Relaxed structures from a DFT study of an adlayer of CH3 on N-terminated ε-TaN(10-11)

They can include metastable forms and reference structures, such as a clean host or a free molecule. Learned potentials proposed many of the starting structures, and made any amorphous part.

A slab (C10H30N48Ta48), relaxed in rev-vdW-DF2 with the first 56 atoms held:
136
Lattice="10.7408 0 0 0 10.4199 0 0 0 25" pbc="T T F"
N 3.712 1.023 6
N 9.083 3.628 6
N 3.712 6.233 6
N 9.083 8.838 6
Ta 5.541 0 6.553
Ta 0.17 2.605 6.553
Ta 5.541 5.21 6.553
Ta 0.17 7.815 6.553
Ta 2.224 0 6.961
N 7.594 0.559 6.961
Ta 7.594 2.605 6.961
N 2.224 3.164 6.961
Ta 2.224 5.21 6.961
N 7.594 5.769 6.961
Ta 7.594 7.815 6.961
N 2.224 8.374 6.961
Ta 9.648 0 7.369
Ta 4.277 2.605 7.369
Ta 9.648 5.21 7.369
Ta 4.277 7.815 7.369
N 0.735 1.023 7.922
N 6.106 3.628 7.922
N 0.735 6.233 7.922
N 6.106 8.838 7.922
N 5.292 1.023 8.447
N 10.662 3.628 8.447
N 5.292 6.233 8.447
N 10.662 8.838 8.447
Ta 7.12 0 9
Ta 1.75 2.605 9
Ta 7.12 5.21 9
Ta 1.75 7.815 9
Ta 3.803 0 9.408
N 9.174 0.559 9.408
Ta 9.174 2.605 9.408
N 3.803 3.164 9.408
Ta 3.803 5.21 9.408
N 9.174 5.769 9.408
Ta 9.174 7.815 9.408
N 3.803 8.374 9.408
Ta 0.486 0 9.816
Ta 5.857 2.605 9.816
Ta 0.486 5.21 9.816
Ta 5.857 7.815 9.816
N 2.315 1.023 10.369
N 7.685 3.628 10.369
N 2.315 6.233 10.369
N 7.685 8.838 10.369
N 6.872 1.023 10.894
N 1.501 3.628 10.894
N 6.872 6.233 10.894
N 1.501 8.838 10.894
Ta 8.7 0 11.447
Ta 3.33 2.605 11.447
Ta 8.7 5.21 11.447
Ta 3.33 7.815 11.447
Ta 5.379 5.199 11.831
Ta 5.378 10.409 11.832
N 0.006 0.547 11.864
Ta 0.019 2.591 11.855
N 5.372 3.155 11.854
N 0.011 5.76 11.855
Ta 0.023 7.799 11.851
N 5.371 8.366 11.851
Ta 2.073 0.002 12.281
Ta 7.445 2.607 12.255
Ta 2.08 5.205 12.272
Ta 7.443 7.814 12.252
N 3.895 1.02 12.802
N 9.276 3.625 12.826
N 3.897 6.229 12.798
N 9.276 8.827 12.819
N 8.413 1.01 13.381
N 3.062 3.608 13.393
N 8.418 6.219 13.375
N 3.063 8.824 13.391
Ta 4.937 2.574 13.924
Ta 10.302 5.204 13.915
Ta 4.936 7.783 13.92
Ta 10.289 10.405 13.917
Ta 1.526 2.544 14.192
N 6.946 3.182 14.214
Ta 6.849 5.179 14.166
Ta 1.544 7.742 14.184
N 6.949 8.382 14.211
Ta 6.85 10.38 14.164
N 1.58 0.566 14.271
N 1.595 5.766 14.251
Ta 8.92 2.637 14.725
Ta 8.926 7.852 14.712
Ta 3.654 0.033 14.778
Ta 3.655 5.241 14.772
N 5.434 0.912 15.075
N 5.431 6.127 15.073
N 0.026 3.545 15.2
N 0.048 8.729 15.193
C 9.887 6.103 16.025
C 9.694 0.925 16.06
H 5.342 2.741 16.13
C 4.566 3.531 16.108
H 5.368 7.968 16.126
C 4.573 8.739 16.107
H 9.637 10.244 16.061
H 1.752 3.039 16.359
H 9.394 5.217 16.437
H 0.159 6.178 16.441
H 1.803 8.382 16.362
C 0.737 3.546 16.466
C 0.747 8.779 16.471
H 8.767 1.109 16.631
H 9.346 6.91 16.572
H 10.53 1.215 16.707
H 3.748 3.122 16.708
H 5.047 4.337 16.68
H 3.765 8.309 16.706
C 8.118 8.488 16.749
H 7.513 9.413 16.731
H 5.035 9.554 16.681
C 8.136 3.282 16.751
H 7.622 4.261 16.797
H 0.99 4.545 16.826
H 0.893 9.798 16.842
C 3.04 0.553 16.898
C 3.059 5.78 16.895
H 2.131 1.164 17.007
H 7.35 2.552 17.027
H 2.188 6.442 17.019
H 7.412 7.693 17.064
H 0.284 8.154 17.248
H 3.871 1.122 17.345
H 0.226 2.981 17.258
H 3.921 6.3 17.343
H 2.88 4.909 17.546
H 8.876 3.265 17.571
H 8.843 8.608 17.574
H 2.903 10.098 17.552

A slab (C10H30N48Ta48), relaxed in rev-vdW-DF2 with the first 56 atoms held:
136
Lattice="10.7408 0 0 0 10.4199 0 0 0 25" pbc="T T F"
N 3.712 1.023 6
N 9.083 3.628 6
N 3.712 6.233 6
N 9.083 8.838 6
Ta 5.541 0 6.553
Ta 0.17 2.605 6.553
Ta 5.541 5.21 6.553
Ta 0.17 7.815 6.553
Ta 2.224 0 6.961
N 7.594 0.559 6.961
Ta 7.594 2.605 6.961
N 2.224 3.164 6.961
Ta 2.224 5.21 6.961
N 7.594 5.769 6.961
Ta 7.594 7.815 6.961
N 2.224 8.374 6.961
Ta 9.648 0 7.369
Ta 4.277 2.605 7.369
Ta 9.648 5.21 7.369
Ta 4.277 7.815 7.369
N 0.735 1.023 7.922
N 6.106 3.628 7.922
N 0.735 6.233 7.922
N 6.106 8.838 7.922
N 5.292 1.023 8.447
N 10.662 3.628 8.447
N 5.292 6.233 8.447
N 10.662 8.838 8.447
Ta 7.12 0 9
Ta 1.75 2.605 9
Ta 7.12 5.21 9
Ta 1.75 7.815 9
Ta 3.803 0 9.408
N 9.174 0.559 9.408
Ta 9.174 2.605 9.408
N 3.803 3.164 9.408
Ta 3.803 5.21 9.408
N 9.174 5.769 9.408
Ta 9.174 7.815 9.408
N 3.803 8.374 9.408
Ta 0.486 0 9.816
Ta 5.857 2.605 9.816
Ta 0.486 5.21 9.816
Ta 5.857 7.815 9.816
N 2.315 1.023 10.369
N 7.685 3.628 10.369
N 2.315 6.233 10.369
N 7.685 8.838 10.369
N 6.872 1.023 10.894
N 1.501 3.628 10.894
N 6.872 6.233 10.894
N 1.501 8.838 10.894
Ta 8.7 0 11.447
Ta 3.33 2.605 11.447
Ta 8.7 5.21 11.447
Ta 3.33 7.815 11.447
Ta 5.389 5.196 11.844
Ta 0.014 7.797 11.838
Ta 5.379 10.406 11.832
N 0.003 0.553 11.858
Ta 0.014 2.599 11.856
N 5.372 3.152 11.854
N 0.01 5.758 11.852
N 5.376 8.362 11.857
Ta 2.072 0 12.265
Ta 7.445 2.601 12.263
Ta 2.076 5.207 12.267
Ta 7.443 7.818 12.269
N 3.894 1.021 12.788
N 9.266 3.628 12.827
N 3.911 6.224 12.826
N 9.27 8.833 12.8
N 8.42 0.999 13.391
N 3.052 3.605 13.386
N 8.436 6.235 13.376
N 3.045 8.826 13.384
Ta 4.931 2.56 13.909
Ta 10.287 5.207 13.932
Ta 4.931 7.804 13.91
Ta 10.322 10.386 13.92
N 1.585 0.591 14.229
Ta 1.503 2.561 14.169
N 6.94 3.158 14.229
Ta 6.923 5.131 14.154
Ta 1.493 7.758 14.181
Ta 6.839 10.379 14.182
N 1.588 5.749 14.26
N 6.951 8.387 14.258
Ta 8.945 2.604 14.739
Ta 3.594 5.24 14.736
Ta 9.006 7.889 14.747
Ta 3.615 0.03 14.757
N 5.405 0.898 15.088
N 0.076 8.712 15.088
N 0.03 3.564 15.208
N 5.467 6.118 15.177
H 4.675 7.706 16.045
H 10.457 0.007 16.076
C 9.837 0.935 16.071
H 4.981 2.587 16.105
C 4.38 3.525 16.079
C 9.923 6.109 16.055
C 4.384 8.763 16.08
H 7.329 5.874 16.208
C 6.252 6.202 16.396
H 9.381 5.278 16.527
H 0.201 6.156 16.459
H 8.936 0.627 16.613
H 3.457 3.226 16.594
C 0.611 3.642 16.558
H 9.468 6.991 16.574
H 10.417 1.572 16.745
H 1.212 4.542 16.683
H 3.453 8.66 16.655
H 5.129 9.275 16.703
C 2.86 0.514 16.815
H 1.269 2.771 16.767
C 8.089 2.974 16.783
H 4.937 4.158 16.778
C 3.05 5.944 16.838
H 6.368 7.224 16.767
C 8.364 8.621 16.84
H 7.581 9.402 16.808
H 2.478 1.535 16.944
H 7.3 2.202 16.89
H 7.566 3.93 16.939
H 2.24 6.694 16.91
H 2.014 10.26 17.05
H 5.899 5.546 17.207
H 10.582 3.617 17.345
H 9.239 9.057 17.347
H 3.912 6.397 17.353
H 2.755 5.111 17.497
H 7.982 7.856 17.537
H 3.629 0.37 17.591
H 8.773 2.828 17.635

A slab (C10H30N48Ta48), relaxed in rev-vdW-DF2 with the first 56 atoms held:
136
Lattice="10.7408 0 0 0 10.4199 0 0 0 25" pbc="T T F"
N 3.712 1.023 6
N 9.083 3.628 6
N 3.712 6.233 6
N 9.083 8.838 6
Ta 5.541 0 6.553
Ta 0.17 2.605 6.553
Ta 5.541 5.21 6.553
Ta 0.17 7.815 6.553
Ta 2.224 0 6.961
N 7.594 0.559 6.961
Ta 7.594 2.605 6.961
N 2.224 3.164 6.961
Ta 2.224 5.21 6.961
N 7.594 5.769 6.961
Ta 7.594 7.815 6.961
N 2.224 8.374 6.961
Ta 9.648 0 7.369
Ta 4.277 2.605 7.369
Ta 9.648 5.21 7.369
Ta 4.277 7.815 7.369
N 0.735 1.023 7.922
N 6.106 3.628 7.922
N 0.735 6.233 7.922
N 6.106 8.838 7.922
N 5.292 1.023 8.447
N 10.662 3.628 8.447
N 5.292 6.233 8.447
N 10.662 8.838 8.447
Ta 7.12 0 9
Ta 1.75 2.605 9
Ta 7.12 5.21 9
Ta 1.75 7.815 9
Ta 3.803 0 9.408
N 9.174 0.559 9.408
Ta 9.174 2.605 9.408
N 3.803 3.164 9.408
Ta 3.803 5.21 9.408
N 9.174 5.769 9.408
Ta 9.174 7.815 9.408
N 3.803 8.374 9.408
Ta 0.486 0 9.816
Ta 5.857 2.605 9.816
Ta 0.486 5.21 9.816
Ta 5.857 7.815 9.816
N 2.315 1.023 10.369
N 7.685 3.628 10.369
N 2.315 6.233 10.369
N 7.685 8.838 10.369
N 6.872 1.023 10.894
N 1.501 3.628 10.894
N 6.872 6.233 10.894
N 1.501 8.838 10.894
Ta 8.7 0 11.447
Ta 3.33 2.605 11.447
Ta 8.7 5.21 11.447
Ta 3.33 7.815 11.447
Ta 0.015 2.586 11.833
Ta 5.379 5.196 11.836
Ta 0.014 7.806 11.848
N 0.009 0.547 11.854
N 5.376 3.156 11.857
N 0.002 5.763 11.855
N 5.375 8.367 11.855
Ta 5.388 10.408 11.851
Ta 7.446 2.605 12.26
Ta 2.074 5.211 12.262
Ta 7.444 7.813 12.262
Ta 2.076 10.416 12.268
N 3.905 1.014 12.834
N 9.272 3.621 12.792
N 3.889 6.227 12.791
N 9.271 8.833 12.824
N 8.427 1.019 13.377
N 3.052 3.617 13.393
N 8.412 6.208 13.39
N 3.053 8.817 13.385
Ta 4.938 2.601 13.935
Ta 10.318 5.17 13.91
Ta 4.923 7.778 13.925
Ta 10.283 10.415 13.926
Ta 1.491 2.553 14.18
N 6.97 3.185 14.225
Ta 6.831 5.181 14.185
N 1.581 5.797 14.218
Ta 1.51 7.763 14.173
N 6.948 8.381 14.226
Ta 6.904 10.36 14.172
N 1.582 0.543 14.254
Ta 3.581 0.046 14.732
Ta 9 2.671 14.737
Ta 8.942 7.817 14.735
Ta 3.619 5.243 14.76
N 0.068 3.497 15.082
N 5.395 6.136 15.103
N 5.43 0.929 15.216
N 0.021 8.761 15.203
C 4.651 3.536 16.045
C 9.919 0.893 16.055
H 10.37 5.163 16.058
C 9.806 6.126 16.051
C 4.511 8.646 16.064
H 7.269 0.672 16.273
H 5.706 3.389 16.299
H 1.813 8.367 16.31
H 5.542 8.503 16.418
C 0.765 8.802 16.444
H 9.44 0.019 16.514
C 6.167 0.886 16.467
H 0.19 1.02 16.46
H 3.903 7.84 16.493
H 9.386 1.728 16.575
H 4.024 2.838 16.603
H 4.491 4.506 16.56
H 8.891 5.861 16.596
H 4.168 9.545 16.618
H 10.422 6.72 16.728
C 2.968 0.779 16.829
H 2.232 1.604 16.828
C 8.345 3.404 16.821
H 7.637 4.252 16.791
C 2.689 5.551 16.799
H 1.903 6.315 16.846
C 8.195 8.247 16.812
H 0.951 9.816 16.796
H 6.195 1.844 16.996
H 2.18 4.595 17.041
H 7.422 7.476 17.004
H 7.694 9.21 16.982
H 5.83 0.098 17.154
H 0.323 8.211 17.259
H 3.831 1.141 17.41
H 9.233 3.752 17.372
H 7.868 2.655 17.476
H 2.53 10.415 17.47
H 3.395 5.745 17.625
H 8.947 8.132 17.61

A slab (C10H30N48Ta48), relaxed in rev-vdW-DF2 with the first 56 atoms held:
136
Lattice="10.7408 0 0 0 10.4199 0 0 0 25" pbc="T T F"
N 3.712 1.023 6
N 9.083 3.628 6
N 3.712 6.233 6
N 9.083 8.838 6
Ta 5.541 0 6.553
Ta 0.17 2.605 6.553
Ta 5.541 5.21 6.553
Ta 0.17 7.815 6.553
Ta 2.224 0 6.961
N 7.594 0.559 6.961
Ta 7.594 2.605 6.961
N 2.224 3.164 6.961
Ta 2.224 5.21 6.961
N 7.594 5.769 6.961
Ta 7.594 7.815 6.961
N 2.224 8.374 6.961
Ta 9.648 0 7.369
Ta 4.277 2.605 7.369
Ta 9.648 5.21 7.369
Ta 4.277 7.815 7.369
N 0.735 1.023 7.922
N 6.106 3.628 7.922
N 0.735 6.233 7.922
N 6.106 8.838 7.922
N 5.292 1.023 8.447
N 10.662 3.628 8.447
N 5.292 6.233 8.447
N 10.662 8.838 8.447
Ta 7.12 0 9
Ta 1.75 2.605 9
Ta 7.12 5.21 9
Ta 1.75 7.815 9
Ta 3.803 0 9.408
N 9.174 0.559 9.408
Ta 9.174 2.605 9.408
N 3.803 3.164 9.408
Ta 3.803 5.21 9.408
N 9.174 5.769 9.408
Ta 9.174 7.815 9.408
N 3.803 8.374 9.408
Ta 0.486 0 9.816
Ta 5.857 2.605 9.816
Ta 0.486 5.21 9.816
Ta 5.857 7.815 9.816
N 2.315 1.023 10.369
N 7.685 3.628 10.369
N 2.315 6.233 10.369
N 7.685 8.838 10.369
N 6.872 1.023 10.894
N 1.501 3.628 10.894
N 6.872 6.233 10.894
N 1.501 8.838 10.894
Ta 8.7 0 11.447
Ta 3.33 2.605 11.447
Ta 8.7 5.21 11.447
Ta 3.33 7.815 11.447
Ta 0.014 2.598 11.847
Ta 0.005 7.801 11.829
Ta 5.38 10.411 11.841
N 0.005 0.556 11.852
N 5.378 3.152 11.858
Ta 5.393 5.199 11.863
N 0 5.759 11.858
N 5.38 8.371 11.857
Ta 7.442 2.601 12.27
Ta 2.059 5.212 12.256
Ta 7.452 7.818 12.254
Ta 2.07 10.409 12.273
N 3.889 1.019 12.793
N 9.268 3.627 12.82
N 3.903 6.241 12.809
N 9.283 8.836 12.785
N 3.058 3.609 13.338
N 8.414 1 13.394
N 8.409 6.226 13.375
N 3.046 8.8 13.445
Ta 4.915 2.578 13.92
Ta 10.275 5.2 13.921
Ta 4.969 7.822 13.936
Ta 10.326 10.386 13.902
N 1.584 0.589 14.226
Ta 1.526 2.559 14.162
N 6.944 3.183 14.236
Ta 6.887 5.165 14.184
N 6.979 8.408 14.212
Ta 6.829 10.407 14.197
N 1.582 5.666 14.283
Ta 1.531 7.73 14.36
Ta 3.594 5.234 14.608
Ta 8.952 2.619 14.736
Ta 8.986 7.884 14.745
Ta 3.626 0.053 14.76
N 5.394 0.976 15.111
N 0.042 8.718 15.094
N 0.059 3.557 15.201
N 5.411 6.144 15.272
C 4.759 8.795 16.031
C 9.819 0.953 16.072
C 4.319 3.561 16.118
C 9.532 6.135 16.114
H 10.376 10.407 16.061
H 9.985 5.143 16.2
H 5.816 8.774 16.318
H 3.846 2.605 16.374
H 1.694 2.973 16.471
C 0.786 3.638 16.471
H 8.529 5.965 16.537
C 2.175 7.065 16.462
H 8.908 0.687 16.624
H 5.312 3.565 16.585
H 4.226 8.031 16.594
H 4.441 9.725 16.551
H 10.443 1.547 16.747
H 3.725 4.3 16.712
H 1.168 4.647 16.677
C 5.784 6.179 16.707
H 2.947 6.272 16.653
C 2.723 0.39 16.814
C 8.186 3.097 16.784
H 1.247 6.616 16.843
H 10.077 6.777 16.82
C 8.38 8.623 16.822
H 1.945 1.161 16.86
H 7.723 4.089 16.899
H 6.472 7.001 16.921
H 7.683 9.48 16.872
H 7.376 2.363 16.965
H 6.266 5.239 17.02
H 2.444 7.89 17.136
H 2.193 9.873 17.072
H 0.187 3.291 17.328
H 9.301 8.944 17.334
H 4.911 6.3 17.37
H 7.944 7.848 17.474
H 3.435 0.587 17.635
H 8.906 2.988 17.612

A slab (C12H36N48Ta48), relaxed in rev-vdW-DF2 with the first 56 atoms held:
144
Lattice="10.7408 0 0 0 10.4199 0 0 0 25" pbc="T T F"
N 3.712 1.023 6
N 9.083 3.628 6
N 3.712 6.233 6
N 9.083 8.838 6
Ta 5.541 0 6.553
Ta 0.17 2.605 6.553
Ta 5.541 5.21 6.553
Ta 0.17 7.815 6.553
Ta 2.224 0 6.961
N 7.594 0.559 6.961
Ta 7.594 2.605 6.961
N 2.224 3.164 6.961
Ta 2.224 5.21 6.961
N 7.594 5.769 6.961
Ta 7.594 7.815 6.961
N 2.224 8.374 6.961
Ta 9.648 0 7.369
Ta 4.277 2.605 7.369
Ta 9.648 5.21 7.369
Ta 4.277 7.815 7.369
N 0.735 1.023 7.922
N 6.106 3.628 7.922
N 0.735 6.233 7.922
N 6.106 8.838 7.922
N 5.292 1.023 8.447
N 10.662 3.628 8.447
N 5.292 6.233 8.447
N 10.662 8.838 8.447
Ta 7.12 0 9
Ta 1.75 2.605 9
Ta 7.12 5.21 9
Ta 1.75 7.815 9
Ta 3.803 0 9.408
N 9.174 0.559 9.408
Ta 9.174 2.605 9.408
N 3.803 3.164 9.408
Ta 3.803 5.21 9.408
N 9.174 5.769 9.408
Ta 9.174 7.815 9.408
N 3.803 8.374 9.408
Ta 0.486 0 9.816
Ta 5.857 2.605 9.816
Ta 0.486 5.21 9.816
Ta 5.857 7.815 9.816
N 2.315 1.023 10.369
N 7.685 3.628 10.369
N 2.315 6.233 10.369
N 7.685 8.838 10.369
N 6.872 1.023 10.894
N 1.501 3.628 10.894
N 6.872 6.233 10.894
N 1.501 8.838 10.894
Ta 8.7 0 11.447
Ta 3.33 2.605 11.447
Ta 8.7 5.21 11.447
Ta 3.33 7.815 11.447
N 0.002 0.549 11.853
Ta 0.019 2.59 11.85
N 5.373 3.154 11.853
Ta 5.39 5.195 11.85
N 0.002 5.759 11.853
Ta 0.019 7.8 11.85
N 5.373 8.364 11.853
Ta 5.39 10.405 11.85
Ta 2.068 0.002 12.263
Ta 7.439 2.607 12.263
Ta 2.069 5.212 12.263
Ta 7.439 7.817 12.263
N 3.901 1.012 12.818
N 9.271 3.617 12.817
N 3.901 6.222 12.817
N 9.271 8.827 12.818
N 8.418 1.016 13.368
N 3.048 3.621 13.368
N 8.418 6.226 13.368
N 3.048 8.831 13.368
Ta 4.91 2.599 13.919
Ta 10.281 5.204 13.919
Ta 4.91 7.809 13.919
Ta 10.28 10.414 13.919
N 1.572 0.549 14.247
Ta 1.536 2.547 14.178
N 6.942 3.154 14.247
Ta 6.906 5.152 14.178
N 1.572 5.759 14.246
Ta 1.536 7.757 14.178
N 6.943 8.364 14.246
Ta 6.906 10.362 14.178
Ta 3.567 0.056 14.723
Ta 8.937 2.661 14.723
Ta 3.567 5.266 14.723
Ta 8.937 7.87 14.723
N 5.417 0.947 15.202
N 0.046 3.552 15.202
N 5.417 6.157 15.202
N 0.046 8.762 15.202
C 9.942 0.906 16.001
C 4.572 3.512 16.001
C 9.944 6.116 16.001
C 4.573 8.721 16.001
H 7.232 0.674 16.289
H 1.862 3.279 16.289
H 7.233 5.885 16.287
H 1.863 8.492 16.288
H 0.233 0.946 16.369
H 5.603 3.551 16.369
H 0.235 6.155 16.367
H 5.605 8.76 16.367
H 9.425 0.062 16.462
C 6.14 0.952 16.457
H 9.47 1.758 16.54
H 4.055 2.667 16.463
C 0.77 3.556 16.457
H 4.1 4.363 16.54
H 9.426 5.273 16.464
C 6.141 6.161 16.457
H 9.474 6.969 16.54
H 4.056 7.878 16.465
C 0.77 8.767 16.457
H 4.103 9.573 16.54
C 2.95 0.666 16.891
H 2.108 1.368 16.948
H 6.208 1.939 16.922
C 8.321 3.272 16.891
H 7.481 3.977 16.947
H 0.837 4.542 16.923
C 2.95 5.878 16.891
H 2.112 6.584 16.947
H 6.207 7.147 16.923
C 8.321 8.481 16.891
H 7.48 9.184 16.948
H 0.835 9.753 16.923
H 5.763 0.227 17.193
H 0.393 2.83 17.192
H 5.766 5.434 17.192
H 0.396 8.04 17.192
H 3.78 1.137 17.446
H 9.152 3.741 17.446
H 3.782 6.344 17.447
H 9.151 8.951 17.446
H 8.022 2.425 17.535
H 2.649 5.031 17.534
H 8.024 7.633 17.534
H 2.654 10.238 17.535

A slab (C12H36N48Ta48), relaxed in rev-vdW-DF2 with the first 56 atoms held:
144
Lattice="10.7408 0 0 0 10.4199 0 0 0 25" pbc="T T F"
N 3.712 1.023 6
N 9.083 3.628 6
N 3.712 6.233 6
N 9.083 8.838 6
Ta 5.541 0 6.553
Ta 0.17 2.605 6.553
Ta 5.541 5.21 6.553
Ta 0.17 7.815 6.553
Ta 2.224 0 6.961
N 7.594 0.559 6.961
Ta 7.594 2.605 6.961
N 2.224 3.164 6.961
Ta 2.224 5.21 6.961
N 7.594 5.769 6.961
Ta 7.594 7.815 6.961
N 2.224 8.374 6.961
Ta 9.648 0 7.369
Ta 4.277 2.605 7.369
Ta 9.648 5.21 7.369
Ta 4.277 7.815 7.369
N 0.735 1.023 7.922
N 6.106 3.628 7.922
N 0.735 6.233 7.922
N 6.106 8.838 7.922
N 5.292 1.023 8.447
N 10.662 3.628 8.447
N 5.292 6.233 8.447
N 10.662 8.838 8.447
Ta 7.12 0 9
Ta 1.75 2.605 9
Ta 7.12 5.21 9
Ta 1.75 7.815 9
Ta 3.803 0 9.408
N 9.174 0.559 9.408
Ta 9.174 2.605 9.408
N 3.803 3.164 9.408
Ta 3.803 5.21 9.408
N 9.174 5.769 9.408
Ta 9.174 7.815 9.408
N 3.803 8.374 9.408
Ta 0.486 0 9.816
Ta 5.857 2.605 9.816
Ta 0.486 5.21 9.816
Ta 5.857 7.815 9.816
N 2.315 1.023 10.369
N 7.685 3.628 10.369
N 2.315 6.233 10.369
N 7.685 8.838 10.369
N 6.872 1.023 10.894
N 1.501 3.628 10.894
N 6.872 6.233 10.894
N 1.501 8.838 10.894
Ta 8.7 0 11.447
Ta 3.33 2.605 11.447
Ta 8.7 5.21 11.447
Ta 3.33 7.815 11.447
N 0.002 0.549 11.853
Ta 0.02 2.59 11.85
N 5.372 3.154 11.853
Ta 5.39 5.195 11.85
N 0.002 5.759 11.853
Ta 0.02 7.8 11.85
N 5.372 8.364 11.853
Ta 5.39 10.405 11.85
Ta 2.068 0.002 12.263
Ta 7.439 2.607 12.263
Ta 2.068 5.212 12.263
Ta 7.439 7.817 12.263
N 3.901 1.012 12.818
N 9.271 3.617 12.818
N 3.901 6.222 12.818
N 9.271 8.827 12.818
N 8.418 1.016 13.368
N 3.047 3.621 13.368
N 8.418 6.226 13.368
N 3.047 8.831 13.368
Ta 4.91 2.599 13.919
Ta 10.28 5.204 13.919
Ta 4.91 7.809 13.919
Ta 10.28 10.414 13.919
N 1.572 0.549 14.246
Ta 1.535 2.547 14.178
N 6.943 3.154 14.246
Ta 6.906 5.152 14.178
N 1.572 5.759 14.247
Ta 1.535 7.757 14.178
N 6.942 8.364 14.246
Ta 6.906 10.362 14.178
Ta 3.566 0.056 14.722
Ta 8.937 2.66 14.723
Ta 3.567 5.265 14.723
Ta 8.936 7.871 14.723
N 5.416 0.947 15.202
N 0.046 3.552 15.203
N 5.416 6.157 15.202
N 0.045 8.761 15.202
C 9.942 0.906 16
C 4.573 3.512 16
C 9.941 6.116 15.999
C 4.571 8.721 15.999
H 7.23 0.671 16.291
H 1.861 3.287 16.291
H 7.231 5.884 16.289
H 1.858 8.48 16.291
H 0.233 0.945 16.365
H 5.604 3.552 16.366
H 0.232 6.159 16.368
H 5.602 8.762 16.366
H 9.425 0.063 16.464
C 6.138 0.951 16.458
H 9.473 1.76 16.54
H 4.057 2.668 16.464
C 0.768 3.559 16.459
H 4.103 4.364 16.54
H 9.427 5.271 16.463
C 6.14 6.162 16.457
H 9.467 6.968 16.538
H 4.055 7.877 16.464
C 0.768 8.765 16.458
H 4.1 9.574 16.538
C 2.948 0.668 16.891
H 2.106 1.369 16.944
H 6.207 1.938 16.922
C 8.319 3.272 16.892
H 7.477 3.973 16.946
H 0.829 4.545 16.925
C 2.948 5.875 16.892
H 2.105 6.575 16.947
H 6.208 7.15 16.921
C 8.318 8.482 16.892
H 7.475 9.183 16.947
H 0.84 9.752 16.921
H 5.761 0.227 17.194
H 0.395 2.83 17.193
H 5.763 5.438 17.194
H 0.388 8.043 17.194
H 3.776 1.142 17.445
H 9.147 3.747 17.446
H 3.776 6.351 17.447
H 9.145 8.956 17.446
H 8.024 2.425 17.537
H 2.654 5.028 17.537
H 8.023 7.635 17.537
H 2.652 10.241 17.537

A slab (C12H36N48Ta48), relaxed in rev-vdW-DF2 with the first 56 atoms held:
144
Lattice="10.7408 0 0 0 10.4199 0 0 0 25" pbc="T T F"
N 3.712 1.023 6
N 9.083 3.628 6
N 3.712 6.233 6
N 9.083 8.838 6
Ta 5.541 0 6.553
Ta 0.17 2.605 6.553
Ta 5.541 5.21 6.553
Ta 0.17 7.815 6.553
Ta 2.224 0 6.961
N 7.594 0.559 6.961
Ta 7.594 2.605 6.961
N 2.224 3.164 6.961
Ta 2.224 5.21 6.961
N 7.594 5.769 6.961
Ta 7.594 7.815 6.961
N 2.224 8.374 6.961
Ta 9.648 0 7.369
Ta 4.277 2.605 7.369
Ta 9.648 5.21 7.369
Ta 4.277 7.815 7.369
N 0.735 1.023 7.922
N 6.106 3.628 7.922
N 0.735 6.233 7.922
N 6.106 8.838 7.922
N 5.292 1.023 8.447
N 10.662 3.628 8.447
N 5.292 6.233 8.447
N 10.662 8.838 8.447
Ta 7.12 0 9
Ta 1.75 2.605 9
Ta 7.12 5.21 9
Ta 1.75 7.815 9
Ta 3.803 0 9.408
N 9.174 0.559 9.408
Ta 9.174 2.605 9.408
N 3.803 3.164 9.408
Ta 3.803 5.21 9.408
N 9.174 5.769 9.408
Ta 9.174 7.815 9.408
N 3.803 8.374 9.408
Ta 0.486 0 9.816
Ta 5.857 2.605 9.816
Ta 0.486 5.21 9.816
Ta 5.857 7.815 9.816
N 2.315 1.023 10.369
N 7.685 3.628 10.369
N 2.315 6.233 10.369
N 7.685 8.838 10.369
N 6.872 1.023 10.894
N 1.501 3.628 10.894
N 6.872 6.233 10.894
N 1.501 8.838 10.894
Ta 8.7 0 11.447
Ta 3.33 2.605 11.447
Ta 8.7 5.21 11.447
Ta 3.33 7.815 11.447
N 0.002 0.549 11.853
Ta 0.019 2.59 11.85
N 5.372 3.154 11.853
Ta 5.39 5.195 11.85
N 0.002 5.759 11.853
Ta 0.019 7.8 11.85
N 5.372 8.364 11.853
Ta 5.39 10.405 11.851
Ta 2.068 0.002 12.263
Ta 7.439 2.607 12.263
Ta 2.068 5.212 12.263
Ta 7.439 7.817 12.263
N 3.9 1.012 12.818
N 9.271 3.617 12.817
N 3.901 6.222 12.817
N 9.271 8.827 12.817
N 8.418 1.016 13.368
N 3.048 3.621 13.368
N 8.418 6.226 13.367
N 3.047 8.831 13.368
Ta 4.91 2.599 13.92
Ta 10.28 5.204 13.919
Ta 4.909 7.808 13.919
Ta 10.28 10.414 13.919
N 1.572 0.55 14.246
Ta 1.535 2.548 14.178
N 6.942 3.155 14.246
Ta 6.905 5.153 14.178
N 1.572 5.758 14.246
Ta 1.535 7.758 14.178
N 6.942 8.363 14.247
Ta 6.905 10.362 14.178
Ta 3.566 0.055 14.723
Ta 8.937 2.661 14.723
Ta 3.566 5.266 14.723
Ta 8.937 7.87 14.723
N 5.415 0.946 15.203
N 0.045 3.552 15.203
N 5.416 6.157 15.203
N 0.045 8.762 15.203
C 9.941 0.906 16.001
C 4.57 3.511 16.001
C 9.942 6.116 16
C 4.569 8.72 16
H 7.229 0.671 16.292
H 1.86 3.278 16.291
H 7.231 5.89 16.291
H 1.859 8.487 16.291
H 0.231 0.947 16.371
H 5.601 3.549 16.369
H 0.233 6.155 16.368
H 5.6 8.76 16.37
H 9.425 0.06 16.461
C 6.138 0.949 16.459
H 9.469 1.757 16.541
H 4.051 2.667 16.464
C 0.768 3.557 16.459
H 4.099 4.363 16.539
H 9.423 5.274 16.464
C 6.138 6.162 16.459
H 9.473 6.97 16.538
H 4.051 7.876 16.462
C 0.768 8.767 16.459
H 4.097 9.572 16.538
C 2.948 0.666 16.892
H 2.106 1.367 16.947
H 6.205 1.935 16.925
C 8.319 3.272 16.89
H 7.477 3.975 16.943
H 0.836 4.543 16.923
C 2.949 5.877 16.891
H 2.108 6.58 16.946
H 6.201 7.148 16.927
C 8.318 8.481 16.891
H 7.475 9.181 16.948
H 0.836 9.754 16.923
H 5.759 0.224 17.193
H 0.391 2.832 17.195
H 5.764 5.433 17.192
H 0.39 8.042 17.194
H 3.777 1.139 17.446
H 9.148 3.744 17.446
H 3.778 6.348 17.446
H 9.146 8.953 17.447
H 8.02 2.426 17.536
H 2.651 5.03 17.535
H 8.023 7.632 17.533
H 2.653 10.239 17.538
